Relaxed surfaces of Hf2ZrInB4 (P3m1)

Miller indices refer to the conventional cell with roughly a = 3.2 Å, c = 11.9 Å. A slab's termination, or an adsorbate's site, needn't be the most stable one. Unless it was free, the lattice is the bulk crystal's, which may come from another functional.

A (0001) slab (4 B, 2 Hf, 1 In and 1 Zr atoms), relaxed in r2SCAN with the first 3 atoms held:
8
Lattice="3.1847 0 0 -1.5924 2.7581 0 0 0 24.3663" pbc="T T F"
Hf 0 0 10.89
B 1.592 0.919 12.622
B 0 1.839 12.617
Hf 0 0 7.485
B 1.592 0.919 9.148
B 0 1.839 9.148
Zr 0 0 14.313
In 0 1.839 16.875
